Relaxed surfaces of CaTiO3 (Pnma)

Miller indices refer to the conventional cell with roughly a = 5.4 Å, b = 7.6 Å, c = 5.4 Å. A slab's termination, or an adsorbate's site, needn't be the most stable one. Unless it was free, the lattice is the bulk crystal's, which may come from another functional.

A (101) slab (12 Ca, 36 O and 12 Ti atoms), relaxed in r2SCAN+rVV10 with the first 20 atoms held:
60
Lattice="7.6059 0 0 0 7.6272 0 0 0 25.1124" pbc="T T F"
Ca 5.704 5.695 11.323
Ca 5.704 1.946 11.389
O 4.111 3.969 11.519
O 7.298 3.969 11.519
O 0.308 7.16 11.514
O 3.495 7.16 11.514
Ca 1.901 1.556 11.643
Ca 1.901 5.434 11.709
O 4.111 1.722 13.112
O 7.298 1.722 13.112
O 1.901 3.41 13.056
O 5.704 7.077 13.2
Ti 0 3.627 13.423
Ti 3.803 3.627 13.423
Ti 0 7.44 13.423
Ti 3.803 7.44 13.423
O 1.901 0.176 13.645
O 0.308 5.531 13.734
O 3.495 5.531 13.734
O 5.704 3.843 13.789
O 4.108 0.119 7.672
O 7.301 0.119 7.672
O 0.299 3.488 7.706
O 3.504 3.488 7.706
Ca 5.704 1.757 7.805
Ca 5.704 6.007 7.766
Ca 1.901 1.753 7.972
Ca 1.901 5.286 7.95
O 1.901 7.235 9.192
O 4.131 5.594 9.318
O 7.278 5.594 9.318
O 5.704 3.294 9.42
Ti 3.81 3.679 9.566
Ti 7.599 3.679 9.566
Ti 0.027 7.501 9.556
Ti 3.776 7.501 9.556
O 1.901 4.056 9.84
O 5.704 0.138 9.875
O 0.343 1.767 9.858
O 3.46 1.767 9.858
Ca 5.704 1.868 15.252
O 0.293 3.259 15.324
O 3.51 3.259 15.324
O 4.123 0.1 15.352
O 7.286 0.1 15.352
Ca 5.704 5.591 15.407
Ca 1.901 1.571 15.637
Ca 1.901 5.445 15.605
O 5.704 3.528 16.946
O 3.888 5.508 16.945
O 7.521 5.508 16.945
O 1.901 7.329 17.023
Ti 0.03 3.539 17.124
Ti 3.773 3.539 17.124
Ti 3.883 7.444 17.16
Ti 7.526 7.444 17.16
O 1.901 3.76 17.424
O 0.107 1.694 17.485
O 3.696 1.694 17.485
O 5.704 7.411 17.603

A (101) slab (20 Ca, 60 O and 20 Ti atoms), relaxed in r2SCAN+rVV10 with the first 40 atoms held:
100
Lattice="7.6059 0 0 0 7.6272 0 0 0 32.7385" pbc="T T F"
O 4.111 1.722 13.112
O 7.298 1.722 13.112
O 1.901 3.41 13.056
O 5.704 7.077 13.2
Ti 0 3.627 13.423
Ti 3.803 3.627 13.423
Ti 0 7.44 13.423
Ti 3.803 7.44 13.423
O 1.901 0.176 13.645
O 0.308 5.531 13.734
O 3.495 5.531 13.734
O 5.704 3.843 13.789
Ca 5.704 1.819 15.136
Ca 5.704 5.698 15.202
O 4.111 0.093 15.332
O 7.298 0.093 15.332
O 0.308 3.284 15.327
O 3.495 3.284 15.327
Ca 1.901 1.558 15.522
Ca 1.901 5.307 15.457
O 4.111 5.474 16.925
O 7.298 5.474 16.925
O 1.901 7.161 16.869
O 5.704 3.201 17.013
Ti 0 3.564 17.236
Ti 3.803 3.564 17.236
Ti 0 7.378 17.236
Ti 3.803 7.378 17.236
O 0.308 1.655 17.547
O 3.495 1.655 17.547
O 1.901 3.927 17.458
O 5.704 7.595 17.602
Ca 5.704 5.57 18.949
Ca 5.704 1.822 19.015
O 4.111 3.844 19.145
O 7.298 3.844 19.145
O 0.308 7.036 19.14
O 3.495 7.036 19.14
Ca 1.901 1.431 19.27
Ca 1.901 5.31 19.336
O 4.11 0.109 7.673
O 7.299 0.109 7.673
O 0.299 3.491 7.713
O 3.504 3.491 7.713
Ca 5.704 1.747 7.821
Ca 5.704 5.994 7.774
Ca 1.901 1.748 7.974
Ca 1.901 5.287 7.959
O 1.901 7.232 9.19
O 4.138 5.591 9.337
O 7.271 5.591 9.337
O 5.704 3.286 9.437
Ti 3.809 3.673 9.571
Ti 7.6 3.673 9.571
Ti 0.025 7.501 9.556
Ti 3.778 7.501 9.556
O 5.704 0.151 9.878
O 0.354 1.767 9.855
O 3.449 1.767 9.855
O 1.901 4.065 9.857
Ca 5.704 5.684 11.347
Ca 5.704 1.941 11.436
O 4.11 3.946 11.531
O 7.298 3.946 11.531
O 0.3 7.178 11.506
O 3.503 7.178 11.506
Ca 1.901 1.562 11.661
Ca 1.901 5.439 11.736
O 1.901 3.285 20.647
O 4.108 1.595 20.734
O 7.301 1.595 20.734
O 5.704 6.939 20.827
Ti 0.002 3.518 21.023
Ti 3.801 3.518 21.023
Ti 3.811 7.301 21.035
Ti 7.598 7.301 21.035
O 1.901 0.053 21.305
O 5.704 3.727 21.417
O 0.329 5.407 21.357
O 3.474 5.407 21.357
Ca 5.704 1.745 22.855
O 0.3 3.146 22.927
O 3.503 3.146 22.927
O 4.138 7.589 22.969
O 7.271 7.589 22.969
Ca 5.704 5.462 23.05
Ca 1.901 1.449 23.247
Ca 1.901 5.333 23.231
O 5.704 3.413 24.541
O 3.883 5.386 24.57
O 7.526 5.386 24.57
O 1.901 7.214 24.642
Ti 0.032 3.416 24.729
Ti 3.771 3.416 24.729
Ti 3.886 7.322 24.777
Ti 7.523 7.322 24.777
O 1.901 3.633 25.034
O 0.099 1.574 25.091
O 3.704 1.574 25.091
O 5.704 7.282 25.231

A (101) slab (20 Ca, 60 O and 20 Ti atoms), relaxed in r2SCAN+rVV10 with the first 36 atoms held:
100
Lattice="7.6059 0 0 0 7.6272 0 0 0 34.0905" pbc="T T F"
O 0.308 1.78 13.543
O 3.495 1.78 13.543
O 1.901 4.052 13.455
O 5.704 0.092 13.599
Ca 5.704 5.695 14.946
Ca 5.704 1.946 15.011
O 4.111 3.969 15.141
O 7.298 3.969 15.141
O 0.308 7.16 15.136
O 3.495 7.16 15.136
Ca 1.901 1.556 15.266
Ca 1.901 5.434 15.332
O 4.111 1.722 16.734
O 7.298 1.722 16.734
O 1.901 3.41 16.679
O 5.704 7.077 16.823
Ti 0 3.627 17.045
Ti 3.803 3.627 17.045
Ti 0 7.44 17.045
Ti 3.803 7.44 17.045
O 1.901 0.176 17.268
O 5.704 3.843 17.412
O 0.308 5.531 17.357
O 3.495 5.531 17.357
Ca 5.704 1.819 18.759
Ca 5.704 5.698 18.825
O 0.308 3.284 18.949
O 3.495 3.284 18.949
O 4.111 0.093 18.954
O 7.298 0.093 18.954
Ca 1.901 1.558 19.145
Ca 1.901 5.307 19.079
O 4.111 5.474 20.547
O 7.298 5.474 20.547
O 1.901 7.161 20.492
O 5.704 3.201 20.636
O 0.409 7.388 7.472
O 3.394 7.388 7.472
Ca 1.901 1.522 7.765
Ca 1.901 5.769 7.876
O 1.901 3.635 8.638
O 3.884 1.864 9.098
O 7.525 1.864 9.098
Ti 3.862 7.527 9.175
Ti 7.547 7.527 9.175
O 5.704 7.333 9.332
Ti 0.026 3.658 9.572
Ti 3.777 3.658 9.572
O 0.225 5.558 9.575
O 3.578 5.558 9.575
O 1.901 0.039 9.671
O 5.704 3.809 9.771
Ca 5.704 1.741 11.106
Ca 5.704 5.82 11.135
O 0.435 3.402 11.288
O 3.367 3.402 11.288
O 4.044 0.169 11.364
O 7.365 0.169 11.364
Ca 1.901 5.599 11.377
Ca 1.901 1.503 11.465
O 5.704 3.284 12.946
O 4.13 5.554 12.902
O 7.278 5.554 12.902
O 1.901 7.251 12.933
Ti 3.816 7.499 13.205
Ti 7.593 7.499 13.205
Ti 0.005 3.691 13.272
Ti 3.798 3.691 13.272
Ti 3.808 3.562 20.819
Ti 7.601 3.562 20.819
Ti 0.013 7.382 20.886
Ti 3.79 7.382 20.886
O 1.901 3.969 21.145
O 5.704 0.002 21.158
O 0.327 1.699 21.188
O 3.475 1.699 21.188
Ca 5.704 5.75 22.626
Ca 5.704 1.654 22.714
O 0.241 7.084 22.726
O 3.562 7.084 22.726
O 4.238 3.851 22.803
O 7.17 3.851 22.803
Ca 1.901 1.433 22.955
Ca 1.901 5.512 22.984
O 1.901 3.445 24.32
O 5.704 7.214 24.42
O 4.028 1.695 24.516
O 7.381 1.695 24.516
Ti 3.829 3.595 24.518
Ti 7.58 3.595 24.518
O 1.901 7.547 24.759
Ti 0.059 7.354 24.915
Ti 3.744 7.354 24.915
O 0.081 5.39 24.993
O 3.722 5.39 24.993
O 5.704 3.618 25.452
Ca 5.704 1.484 26.214
Ca 5.704 5.731 26.326
O 4.212 7.493 26.618
O 7.197 7.493 26.618
